Relaxed structures: P21/m Bi2In4S9(001) on F-43m ZnS(100)

2 cells of Bi2In4S9(001) on 6 of ZnS(100), with [010] along [01-1]; the film is strained by +2.4% and −3.2% in the plane and +1.1% along its normal. The learned potential PET-MAD placed the film on the substrate, for up to three pairs of terminations. DFT then relaxed up to 6 Å on each side of the interface, with the rest of the substrate held and the rest of the film rigid, and the same atoms of each slab alone.

The interface (16 Bi, 32 In, 114 S and 42 Zn atoms), relaxed in r2SCAN+rVV10:
204
Lattice="0 7.595 0 -11.3925 -3.7975 0 0 0 64" pbc="T T F"
Zn -9.499 -1.897 6.894
Zn -5.702 1.901 6.894
Zn -1.904 5.698 6.894
S -7.39 -1.896 7.09
S -11.188 1.901 7.09
S -7.809 1.901 7.094
S -3.593 1.901 7.09
S -0.214 1.901 7.094
S -4.012 5.699 7.094
Zn -7.597 0.001 8.481
Zn -3.8 0.003 8.48
Zn -0.002 0.001 8.481
Zn -7.597 3.801 8.48
Zn -3.799 3.799 8.481
Zn -0.002 3.801 8.48
S -9.496 -0.014 9.831
S -5.698 0.018 9.833
S -1.901 -0.014 9.831
S -9.496 3.815 9.833
S -5.699 3.783 9.831
S -1.901 3.815 9.833
Zn -9.493 -1.897 11.192
Zn -5.696 -1.899 11.171
Zn -9.493 1.899 11.171
Zn -5.696 1.901 11.192
Zn -1.898 1.899 11.171
Zn -1.898 5.698 11.192
S -7.595 -1.899 12.514
S -7.595 1.899 12.514
S -3.797 1.899 12.514
S 0 1.899 12.514
S -3.797 5.696 12.514
S 0 5.696 12.514
Zn -7.595 0 13.857
Zn -3.797 0 13.857
Zn 0 0 13.857
Zn -7.595 3.798 13.857
Zn -3.797 3.797 13.857
Zn 0 3.798 13.857
S -9.494 0 15.2
S -5.696 0 15.2
S -1.899 0 15.2
S -9.494 3.798 15.2
S -5.696 3.797 15.2
S -1.899 3.798 15.2
Zn -9.494 -1.899 16.542
Zn -5.696 -1.899 16.542
Zn -9.494 1.899 16.542
Zn -5.696 1.899 16.542
Zn -1.899 1.899 16.542
Zn -1.899 5.696 16.542
S -7.595 -1.899 17.885
S -7.595 1.899 17.885
S -3.797 1.899 17.885
S 0 1.899 17.885
S -3.797 5.696 17.885
S 0 5.696 17.885
Zn -11.375 0 19.242
Zn -7.593 0 19.231
Zn -3.85 0 19.194
Zn -11.311 3.797 19.224
Zn -7.567 3.797 19.242
Zn -3.826 3.797 19.243
S -1.901 -0.001 20.435
S -9.472 -0.001 20.594
S -5.7 -0.001 20.581
S -9.443 3.797 20.617
S -5.702 3.797 20.627
S -1.9 3.797 20.559
Zn -2.046 1.805 21.809
Zn -2.046 5.788 21.809
Zn -9.398 -1.883 21.969
Zn -5.651 -1.86 21.981
Zn -9.398 1.882 21.969
Zn -5.651 1.858 21.982
S -0.05 1.764 23.136
S -0.05 5.829 23.136
S -3.745 2.007 23.302
S -3.745 5.585 23.302
S -7.559 -1.74 23.412
S -7.559 1.739 23.413
Zn -0.824 3.796 23.666
Zn -6.963 3.797 23.973
Zn -3.957 -0.002 24.248
S -5.321 3.795 25.685
Bi -10.845 -1.959 25.944
Bi -10.844 1.952 25.945
S -1.287 3.794 26.037
S -4.904 -0.002 26.347
S -1.304 -0.004 26.327
In -6.561 -1.847 26.566
In -6.564 1.841 26.562
S -8.472 -0.005 26.676
S -8.62 3.794 26.723
S -10.814 -1.841 28.618
S -10.814 1.834 28.618
In -1.252 -0.004 29.028
S -6.721 -1.929 29.146
S -6.722 1.92 29.144
S -2.995 1.905 29.069
In -1.272 3.793 29.117
S -2.994 5.679 29.069
Bi -8.596 -0.005 29.32
Bi -8.591 3.792 29.339
In -4.157 1.887 31.226
In -4.157 5.684 31.226
S -0.081 -0.003 31.323
S -0.081 3.795 31.323
S -5.522 -0.012 31.994
S -5.522 3.786 31.994
S -8.813 -1.869 32.829
S -8.813 1.928 32.829
In -0.123 1.895 32.975
In -0.123 5.692 32.975
S -2.707 1.918 33.342
S -2.707 5.716 33.342
In -4.229 -0.003 34.374
In -4.229 3.795 34.374
Bi -8.497 0.047 34.649
Bi -8.497 3.845 34.649
S -11.163 -0.008 34.843
S -11.163 3.79 34.843
S -5.818 -1.92 35.2
S -5.818 1.877 35.2
S -3.052 0.028 36.675
S -3.052 3.825 36.675
S -9.11 -1.881 37.031
S -9.11 1.916 37.031
Bi -0.388 1.872 37.225
Bi -0.388 5.67 37.225
In -4.644 1.911 37.499
In -4.644 5.708 37.499
S -6.163 -0.006 38.535
S -6.163 3.791 38.535
In -8.745 0.015 38.9
In -8.745 3.812 38.9
S -0.056 -0.013 39.04
S -0.056 3.784 39.04
S -3.35 1.918 39.879
S -3.35 5.715 39.879
S -8.791 -1.885 40.554
S -8.791 1.913 40.554
In -4.712 0.018 40.652
In -4.712 3.815 40.652
Bi -0.487 1.874 42.486
Bi -0.487 5.672 42.486
In -7.657 -1.915 42.812
S -5.94 -0.013 42.762
S -2.345 -0.021 42.825
In -7.657 1.882 42.812
S -5.94 3.784 42.762
S -2.345 3.777 42.825
S -9.667 0.002 43.207
S -9.667 3.799 43.207
S -0.454 1.902 45.07
S -0.454 5.7 45.07
S -7.786 -1.878 45.427
In -2.461 0.014 45.44
S -7.786 1.919 45.427
In -2.461 3.812 45.44
S -4.18 1.913 45.485
S -4.18 5.71 45.485
Bi -9.641 0.018 45.788
Bi -9.641 3.816 45.788
In -5.402 1.887 47.599
In -5.402 5.684 47.599
S -1.326 -0.003 47.695
S -1.326 3.795 47.695
S -6.767 -0.012 48.367
S -6.767 3.786 48.367
S -10.058 -1.869 49.202
S -10.058 1.928 49.202
In -1.368 1.895 49.347
In -1.368 5.692 49.347
S -3.952 1.918 49.714
S -3.952 5.715 49.714
In -5.474 -0.003 50.747
In -5.474 3.795 50.747
Bi -9.742 0.047 51.021
Bi -9.742 3.845 51.021
S -1.015 -0.008 51.216
S -1.015 3.789 51.216
S -7.063 -1.92 51.572
S -7.063 1.878 51.572
S -4.367 -0.131 53.207
S -4.367 3.667 53.207
S -10.434 -1.804 53.398
S -10.434 1.993 53.398
Bi -1.617 2.012 53.605
Bi -1.617 5.809 53.605
In -5.97 1.748 53.913
In -5.97 5.546 53.913
S -7.735 -0.046 54.352
S -7.735 3.752 54.352
In -10.109 -3.341 55.432
In -10.109 0.456 55.432
S -1.288 0.118 55.46
S -1.288 3.915 55.46
In -7.141 -0.562 56.73
In -7.141 3.236 56.73
S -5.573 1.378 56.789
S -5.573 5.176 56.789
S -9.508 -1.347 57.133
S -9.508 2.451 57.133

The strained slab of P21/m Bi2In4S9(001) alone (16 Bi, 32 In and 72 S atoms), relaxed in r2SCAN+rVV10:
120
Lattice="0 7.595 0 -11.3925 -3.7975 0 0 0 44.8" pbc="T T F"
S -4.837 -0.533 6.684
S -4.835 3.264 6.686
Bi -10.627 -1.922 7.144
Bi -10.627 1.876 7.144
S -1.099 0.036 7.392
S -1.099 3.833 7.392
S -8.352 0.107 7.645
In -5.994 1.371 7.579
S -8.351 3.905 7.645
In -5.994 5.169 7.579
S -10.561 -1.864 9.671
S -10.561 1.933 9.671
In -1.208 -0.014 9.999
S -2.913 1.881 10.032
In -1.208 3.783 9.999
S -2.913 5.679 10.032
S -6.446 -1.924 10.056
S -6.446 1.874 10.056
Bi -8.328 -0.01 10.238
Bi -8.328 3.788 10.238
In -4.128 1.889 12.156
In -4.128 5.686 12.156
S -0.052 0 12.252
S -0.052 3.797 12.252
S -5.493 -0.01 12.924
S -5.493 3.788 12.924
S -8.784 -1.867 13.759
S -8.784 1.931 13.759
In -0.094 1.897 13.904
In -0.094 5.694 13.904
S -2.678 1.92 14.271
S -2.678 5.718 14.271
In -4.2 -0.001 15.304
In -4.2 3.797 15.304
Bi -8.468 0.049 15.578
Bi -8.468 3.847 15.578
S -11.134 -0.006 15.773
S -11.134 3.792 15.773
S -5.789 -1.918 16.13
S -5.789 1.88 16.13
S -3.023 0.03 17.605
S -3.023 3.827 17.605
S -9.081 -1.879 17.961
S -9.081 1.918 17.961
Bi -0.359 1.874 18.155
Bi -0.359 5.672 18.155
In -4.615 1.913 18.429
In -4.615 5.71 18.429
S -6.135 -0.004 19.465
S -6.135 3.793 19.465
In -8.716 0.017 19.829
In -8.716 3.814 19.829
S -0.027 3.787 19.97
S -0.027 7.584 19.97
S -3.321 1.92 20.808
S -3.321 5.718 20.808
S -8.762 -1.883 21.484
S -8.762 1.915 21.484
In -4.683 0.02 21.581
In -4.683 3.817 21.581
Bi -0.459 1.876 23.416
Bi -0.459 5.674 23.416
In -7.628 -1.913 23.742
S -5.911 -0.011 23.692
In -7.628 1.884 23.742
S -5.911 3.786 23.692
S -2.316 -0.019 23.755
S -2.316 3.779 23.755
S -9.638 0.004 24.137
S -9.638 3.801 24.137
S -0.425 1.904 25.999
S -0.425 5.702 25.999
S -7.757 -1.876 26.357
In -2.432 0.016 26.37
S -7.757 1.921 26.357
S -4.151 1.915 26.415
In -2.432 3.814 26.37
S -4.151 5.712 26.415
Bi -9.612 0.02 26.718
Bi -9.612 3.818 26.718
In -5.373 1.889 28.528
In -5.373 5.686 28.528
S -1.297 0 28.625
S -1.297 3.797 28.625
S -6.738 -0.01 29.296
S -6.738 3.788 29.296
S -10.029 -1.867 30.131
S -10.029 1.931 30.131
In -1.339 1.897 30.277
In -1.339 5.694 30.277
S -3.923 1.92 30.644
S -3.923 5.718 30.644
In -5.445 -0.001 31.676
In -5.445 3.797 31.676
Bi -9.713 0.049 31.951
Bi -9.713 3.847 31.951
S -0.986 -0.006 32.145
S -0.986 3.792 32.145
S -7.034 -1.918 32.502
S -7.034 1.88 32.502
S -4.338 -0.129 34.137
S -4.338 3.669 34.137
S -10.405 -1.802 34.327
S -10.405 1.996 34.327
Bi -1.589 2.014 34.535
Bi -1.589 5.811 34.535
In -5.941 1.751 34.842
In -5.941 5.548 34.842
S -7.706 -0.043 35.282
S -7.706 3.754 35.282
In -10.08 -3.339 36.361
S -1.259 0.12 36.389
In -10.08 0.459 36.361
S -1.259 3.917 36.389
In -7.112 -0.56 37.66
S -5.544 1.381 37.719
In -7.112 3.238 37.66
S -5.544 5.178 37.719
S -9.48 -1.345 38.062
S -9.48 2.453 38.062

The interface (16 Bi, 32 In, 114 S and 42 Zn atoms), relaxed in r2SCAN+rVV10:
204
Lattice="0 7.595 0 -11.3925 -3.7975 0 0 0 64.8" pbc="T T F"
S -7.599 1.899 6.735
S -0.004 1.899 6.735
S -3.802 5.696 6.735
Zn -3.8 -0.449 8.343
Zn -7.599 0.452 8.345
Zn -0.004 0.452 8.345
Zn -7.597 3.349 8.343
Zn -0.002 3.349 8.343
Zn -3.801 4.25 8.345
S -9.5 0.003 9.608
S -5.699 0.003 9.607
S -1.905 0.003 9.608
S -9.496 3.801 9.607
S -5.702 3.801 9.608
S -1.901 3.8 9.607
Zn -9.471 -1.896 10.961
Zn -5.725 -1.896 10.962
Zn -9.522 1.902 10.962
Zn -5.673 1.902 10.961
Zn -1.927 1.902 10.962
Zn -1.876 5.699 10.961
S -7.598 -1.898 12.317
S -7.598 1.899 12.288
S -3.8 1.899 12.317
S -0.003 1.899 12.288
S -3.8 5.696 12.288
S -0.003 5.697 12.317
Zn -7.595 0 13.644
Zn -3.797 0 13.644
Zn 0 0 13.644
Zn -7.595 3.798 13.644
Zn -3.797 3.797 13.644
Zn 0 3.798 13.644
S -9.494 0 14.986
S -5.696 0 14.986
S -1.899 0 14.986
S -9.494 3.798 14.986
S -5.696 3.797 14.986
S -1.899 3.798 14.986
Zn -9.494 -1.899 16.329
Zn -5.696 -1.899 16.329
Zn -9.494 1.899 16.329
Zn -5.696 1.899 16.329
Zn -1.899 1.899 16.329
Zn -1.899 5.696 16.329
S -7.595 -1.899 17.671
S -7.595 1.899 17.671
S -3.797 1.899 17.671
S 0 1.899 17.671
S -3.797 5.696 17.671
S 0 5.696 17.671
Zn -7.595 0 19.014
Zn -3.797 0 19.014
Zn 0 0 19.014
Zn -7.595 3.798 19.014
Zn -3.797 3.797 19.014
Zn 0 3.798 19.014
S -5.69 0.001 20.32
S -5.693 3.801 20.328
S -9.498 0.002 20.356
S -1.899 0 20.37
S -9.496 3.799 20.386
S -1.9 3.796 20.369
Zn -5.664 1.902 21.637
Zn -5.666 5.699 21.64
Zn -9.534 -1.875 21.724
Zn -9.532 1.878 21.725
Zn -1.887 1.893 21.728
Zn -1.89 5.7 21.725
S -7.556 -1.889 22.988
S -7.551 1.905 22.983
S -3.829 1.9 23.038
S -3.831 5.7 23.038
S -0.004 1.877 23.107
S -0.008 5.713 23.102
Zn -7.09 0.01 24.11
Zn -0.451 3.796 24.248
Zn -3.725 0.003 24.4
Zn -7.612 3.808 24.357
Zn -3.892 3.8 24.393
Zn -11.263 3.792 24.62
S -1.922 0.006 25.744
S -9.326 3.764 25.689
S -5.627 0.013 25.836
S -2.091 3.814 25.762
S -5.731 3.81 25.853
In -6.619 1.947 27.449
In -6.597 -1.91 27.454
S -11.138 -1.798 27.453
S -11.15 1.823 27.463
Bi -2.253 1.876 27.854
Bi -2.262 5.745 27.889
S -8.138 0.013 28.04
S -7.959 3.821 28.502
In -10.585 3.812 29.039
In -10.857 0.014 29.281
S -5.317 -1.754 29.7
S -5.323 1.789 29.692
S -1.689 0.017 29.782
S -1.944 3.806 29.834
In -7.075 0.019 30.418
S -9.655 -1.839 30.527
S -9.647 1.869 30.525
In -6.502 3.814 30.608
Bi -1.963 1.898 32.609
Bi -1.963 5.695 32.609
In -9.133 -1.892 32.936
S -7.415 0.01 32.885
S -3.82 0.003 32.948
In -9.133 1.906 32.936
S -7.415 3.808 32.885
S -3.82 3.8 32.948
S -11.142 0.026 33.331
S -11.142 3.823 33.331
S -1.93 1.926 35.193
S -1.93 5.723 35.193
S -9.261 -1.855 35.55
S -5.655 -1.861 35.608
In -3.936 0.038 35.563
S -9.261 1.943 35.55
S -5.655 1.936 35.608
In -3.936 3.835 35.563
Bi -11.116 0.042 35.912
Bi -11.116 3.839 35.912
In -6.877 -1.887 37.722
In -6.877 1.91 37.722
S -2.802 0.021 37.819
S -2.802 3.819 37.819
S -8.242 0.012 38.49
S -8.242 3.81 38.49
S -0.14 1.952 39.325
S -0.14 5.75 39.325
In -2.844 1.918 39.471
In -2.844 5.716 39.471
S -5.427 1.942 39.838
S -5.427 5.739 39.838
In -6.949 0.021 40.87
In -6.949 3.818 40.87
Bi -11.217 -3.727 41.145
Bi -11.217 0.071 41.145
S -2.49 0.016 41.339
S -2.49 3.813 41.339
S -8.538 -1.896 41.696
S -8.538 1.901 41.696
S -5.772 0.051 43.171
S -5.772 3.849 43.171
S -0.438 1.94 43.527
S -0.438 5.737 43.527
Bi -3.108 1.896 43.721
Bi -3.108 5.693 43.721
In -7.364 -1.863 43.995
In -7.364 1.935 43.995
S -8.884 0.017 45.031
S -8.884 3.815 45.031
In -0.073 0.038 45.395
In -0.073 3.836 45.395
S -2.776 0.011 45.536
S -2.776 3.808 45.536
S -6.071 -1.856 46.375
S -6.071 1.942 46.375
In -7.432 0.041 47.148
S -0.119 1.936 47.05
In -7.432 3.839 47.148
S -0.119 5.734 47.05
Bi -3.208 1.898 48.982
Bi -3.208 5.695 48.982
In -10.377 -1.892 49.308
S -8.66 0.01 49.258
S -5.065 0.003 49.321
In -10.377 1.906 49.308
S -8.66 3.808 49.258
S -5.065 3.8 49.321
S -0.995 0.026 49.703
S -0.995 3.823 49.703
S -3.175 1.926 51.566
S -3.175 5.723 51.566
S -10.506 -1.855 51.923
In -5.181 0.038 51.936
S -10.506 1.943 51.923
In -5.181 3.835 51.936
S -6.9 -1.861 51.981
S -6.9 1.936 51.981
Bi -0.968 0.042 52.284
Bi -0.968 3.839 52.284
In -7.518 -1.866 54.378
In -7.518 1.931 54.378
S -4.923 0.032 54.468
S -4.923 3.829 54.468
S -9.139 0.033 54.717
S -9.139 3.831 54.717
S -1.557 1.934 55.008
S -1.557 5.732 55.008
In -4.117 1.929 56.047
In -4.117 5.727 56.047
Bi -0.816 0.037 56.697
Bi -0.816 3.834 56.697
S -6.732 -1.865 56.857
S -6.732 1.933 56.857
In -8.573 0.037 57.203
In -8.573 3.835 57.203
S -3.271 0.032 57.635
S -3.271 3.829 57.635
S -10.03 -1.862 58.088
S -10.03 1.935 58.088

The strained slab of P21/m Bi2In4S9(001) alone (16 Bi, 32 In and 72 S atoms), relaxed in r2SCAN+rVV10:
120
Lattice="0 7.595 0 -11.3925 -3.7975 0 0 0 44.8" pbc="T T F"
S -4.273 0.02 6.764
S -4.273 3.818 6.764
S -11.054 -1.877 7.198
S -11.055 1.921 7.198
In -5.743 -1.879 7.625
In -5.744 1.919 7.626
S -7.58 0.02 7.973
S -7.58 3.818 7.974
Bi -2.111 1.919 8.152
Bi -2.111 5.716 8.152
In -10.194 0.022 8.781
In -10.194 3.82 8.781
S -1.369 0.02 9.842
S -1.369 3.818 9.842
S -5.159 1.918 10.109
S -5.159 5.715 10.109
S -9.389 -1.877 10.36
S -9.39 1.921 10.361
In -6.785 0.019 10.454
In -6.785 3.816 10.454
Bi -1.955 1.904 12.572
Bi -1.955 5.702 12.572
S -7.408 0.017 12.848
S -7.408 3.814 12.848
In -9.125 -1.885 12.899
S -3.812 0.01 12.911
In -9.125 1.912 12.899
S -3.812 3.807 12.911
S -11.135 0.032 13.293
S -11.135 3.83 13.293
S -1.922 1.932 15.156
S -1.922 5.73 15.156
S -9.254 -1.848 15.513
In -3.929 0.044 15.526
S -9.254 1.95 15.513
In -3.929 3.842 15.526
S -5.647 -1.855 15.571
S -5.647 1.943 15.571
Bi -11.108 0.048 15.875
Bi -11.108 3.846 15.875
In -6.87 -1.881 17.685
In -6.87 1.917 17.685
S -2.794 0.028 17.781
S -2.794 3.825 17.781
S -8.235 0.019 18.453
S -8.235 3.816 18.453
S -0.133 1.959 19.288
S -0.133 5.756 19.288
In -2.836 1.925 19.433
In -2.836 5.722 19.433
S -5.42 1.948 19.8
S -5.42 5.746 19.8
In -6.942 0.027 20.833
In -6.942 3.825 20.833
Bi -11.21 -3.72 21.107
Bi -11.21 0.077 21.107
S -2.483 0.022 21.302
S -2.483 3.82 21.302
S -8.531 -1.89 21.659
S -8.531 1.908 21.659
S -5.765 0.058 23.134
S -5.765 3.856 23.134
S -0.43 1.946 23.49
S -0.43 5.744 23.49
Bi -3.1 1.902 23.684
Bi -3.1 5.7 23.684
In -7.356 -1.856 23.958
In -7.356 1.941 23.958
S -8.876 0.024 24.994
S -8.876 3.821 24.994
In -0.065 0.045 25.358
In -0.065 3.842 25.358
S -2.768 0.017 25.499
S -2.768 3.815 25.499
S -6.063 -1.849 26.337
S -6.063 1.948 26.337
S -0.112 1.943 27.013
S -0.112 5.74 27.013
In -7.425 0.048 27.11
In -7.425 3.846 27.11
Bi -3.2 1.904 28.945
Bi -3.2 5.702 28.945
S -8.653 0.017 29.22
S -8.653 3.814 29.22
In -10.37 -1.885 29.271
S -5.057 0.01 29.284
In -10.37 1.912 29.271
S -5.057 3.807 29.284
S -0.988 0.032 29.666
S -0.988 3.83 29.666
S -3.167 1.932 31.528
S -3.167 5.73 31.528
S -6.892 -1.855 31.944
S -10.499 -1.848 31.886
In -5.174 0.044 31.899
S -10.499 1.95 31.886
S -6.892 1.943 31.944
In -5.174 3.842 31.899
Bi -0.961 0.048 32.247
Bi -0.961 3.846 32.247
In -7.51 -1.859 34.341
In -7.51 1.938 34.341
S -4.915 0.038 34.431
S -4.915 3.836 34.431
S -9.131 0.04 34.68
S -9.131 3.837 34.68
S -1.55 1.941 34.971
S -1.55 5.738 34.971
In -4.109 1.936 36.009
In -4.109 5.733 36.009
Bi -0.809 0.043 36.66
Bi -0.809 3.841 36.66
S -6.725 -1.858 36.82
S -6.725 1.94 36.82
In -8.565 0.044 37.166
In -8.565 3.842 37.166
S -3.263 0.039 37.598
S -3.263 3.836 37.598
S -10.023 -1.856 38.05
S -10.023 1.942 38.05

The interface (16 Bi, 32 In, 114 S and 42 Zn atoms), relaxed in r2SCAN+rVV10:
204
Lattice="0 7.595 0 -11.3925 -3.7975 0 0 0 64" pbc="T T F"
Zn -9.499 -1.897 7.089
Zn -5.702 1.901 7.089
Zn -1.904 5.698 7.089
S -7.39 -1.896 7.286
S -11.188 1.901 7.286
S -7.809 1.901 7.29
S -3.593 1.901 7.286
S -0.214 1.901 7.29
S -4.012 5.699 7.29
Zn -7.597 0.001 8.676
Zn -3.8 0.003 8.676
Zn -0.002 0.001 8.676
Zn -7.597 3.801 8.676
Zn -3.799 3.799 8.676
Zn -0.002 3.801 8.676
S -9.496 -0.014 10.027
S -5.698 0.018 10.028
S -1.901 -0.014 10.027
S -9.496 3.815 10.028
S -5.699 3.783 10.027
S -1.901 3.815 10.028
Zn -9.493 -1.897 11.388
Zn -5.696 -1.899 11.367
Zn -9.493 1.899 11.367
Zn -5.696 1.901 11.388
Zn -1.898 1.899 11.367
Zn -1.898 5.698 11.388
S -7.595 -1.899 12.71
S -7.595 1.899 12.71
S -3.797 1.899 12.71
S 0 1.899 12.71
S -3.797 5.696 12.71
S 0 5.696 12.71
Zn -7.595 0 14.053
Zn -3.797 0 14.053
Zn 0 0 14.053
Zn -7.595 3.798 14.053
Zn -3.797 3.797 14.053
Zn 0 3.798 14.053
S -9.494 0 15.395
S -5.696 0 15.395
S -1.899 0 15.395
S -9.494 3.798 15.395
S -5.696 3.797 15.395
S -1.899 3.798 15.395
Zn -9.494 -1.899 16.738
Zn -5.696 -1.899 16.738
Zn -9.494 1.899 16.738
Zn -5.696 1.899 16.738
Zn -1.899 1.899 16.738
Zn -1.899 5.696 16.738
S -7.595 -1.899 18.081
S -7.595 1.899 18.081
S -3.797 1.899 18.081
S 0 1.899 18.081
S -3.797 5.696 18.081
S 0 5.696 18.081
Zn -7.609 0.005 19.412
Zn -3.761 0.001 19.414
Zn -0.004 -0.002 19.429
Zn -7.6 3.791 19.407
Zn -3.772 3.798 19.442
Zn -0.025 3.8 19.418
S -9.503 0.009 20.728
S -5.684 0.073 20.747
S -9.473 3.763 20.744
S -1.899 -0.049 20.778
S -5.718 3.834 20.793
S -1.891 3.769 20.791
Zn -9.558 -1.902 22.029
Zn -5.602 -1.8 22.066
Zn -1.824 1.842 22.132
Zn -9.595 1.878 22.117
Zn -5.616 1.926 22.148
Zn -1.862 5.67 22.186
S -11.313 -2.257 23.415
S -7.66 -1.54 23.426
S -7.645 1.868 23.474
S -3.726 2.075 23.518
S -3.808 5.534 23.482
S -11.374 1.882 23.551
Zn -7.066 3.967 23.736
Zn -4.205 0 24.089
Zn -0.097 3.586 24.199
S -5.728 0.303 25.872
S -6.019 4.09 25.854
In -7.701 -1.515 26.198
S -1.291 2.67 26.176
S -1.666 6.298 26.245
In -7.726 2.184 26.268
S -9.395 0.342 26.61
Bi -3.876 2.407 26.831
S -9.402 4.173 26.801
Bi -4.048 6.24 27.37
In -0.531 0.535 27.612
In -0.89 4.381 27.984
S -3.079 0.629 28.747
S -6.993 -1.511 28.785
S -7.009 2.133 28.794
S -3.267 4.106 28.886
S -11.075 -1.388 29.23
In -8.696 0.293 29.236
S -11.074 2.371 29.222
In -8.418 4.108 29.302
Bi -3.658 2.268 31.436
Bi -3.658 6.065 31.436
S -9.111 0.38 31.711
S -9.111 4.178 31.711
In -10.828 -1.522 31.762
S -5.515 0.373 31.774
In -10.828 2.275 31.762
S -5.515 4.17 31.774
S -1.446 0.395 32.157
S -1.446 4.193 32.157
S -3.625 2.295 34.019
S -3.625 6.093 34.019
S -10.957 -1.485 34.377
S -7.351 -1.492 34.435
In -5.632 0.408 34.389
S -10.957 2.313 34.377
S -7.351 2.306 34.435
In -5.632 4.205 34.389
Bi -1.419 0.412 34.738
Bi -1.419 4.209 34.738
In -8.573 -1.517 36.548
In -8.573 2.28 36.548
S -4.497 0.391 36.645
S -4.497 4.188 36.645
S -9.938 0.382 37.316
S -9.938 4.179 37.316
S -1.836 2.322 38.151
S -1.836 6.119 38.151
In -4.539 -1.51 38.297
In -4.539 2.288 38.297
S -7.123 -1.486 38.664
S -7.123 2.311 38.664
In -8.645 0.39 39.696
In -8.645 4.188 39.696
Bi -1.52 0.441 39.971
Bi -1.52 4.238 39.971
S -4.186 0.385 40.166
S -4.186 4.183 40.166
S -10.234 -1.527 40.522
S -10.234 2.271 40.522
S -7.468 0.421 41.997
S -7.468 4.219 41.997
S -2.133 2.31 42.353
S -2.133 6.107 42.353
Bi -4.803 -1.532 42.547
Bi -4.803 2.265 42.547
In -9.059 -1.493 42.821
In -9.059 2.304 42.821
S -10.579 -3.41 43.857
S -10.579 0.387 43.857
In -1.768 0.408 44.221
In -1.768 4.206 44.221
S -4.471 0.38 44.362
S -4.471 4.178 44.362
S -7.766 -1.486 45.201
S -7.766 2.311 45.201
S -1.815 2.306 45.876
S -1.815 6.103 45.876
In -9.128 0.411 45.974
In -9.128 4.209 45.974
Bi -4.903 -1.53 47.808
Bi -4.903 2.268 47.808
S -10.356 -3.417 48.084
S -10.356 0.38 48.084
S -6.76 0.373 48.147
In -0.681 2.275 48.135
S -6.76 4.17 48.147
In -0.681 6.073 48.135
S -2.691 0.395 48.529
S -2.691 4.193 48.529
S -4.87 -1.502 50.392
S -4.87 2.295 50.392
S -0.809 2.312 50.749
S -0.809 6.11 50.749
S -8.595 -1.492 50.807
In -6.877 0.407 50.762
S -8.595 2.306 50.807
In -6.877 4.205 50.762
Bi -2.664 0.411 51.111
Bi -2.664 4.209 51.111
In -9.213 -1.496 53.204
In -9.213 2.301 53.204
S -6.619 0.401 53.294
S -6.619 4.199 53.294
S -10.834 -3.395 53.543
S -10.834 0.403 53.543
S -3.253 2.304 53.834
S -3.253 6.101 53.834
In -5.812 -1.499 54.873
In -5.812 2.299 54.873
Bi -2.512 0.406 55.523
Bi -2.512 4.204 55.523
S -8.428 -1.495 55.683
S -8.428 2.303 55.683
In -10.268 -3.39 56.029
In -10.268 0.407 56.029
S -4.966 0.402 56.461
S -4.966 4.199 56.461
S -0.334 2.305 56.914
S -0.334 6.102 56.914
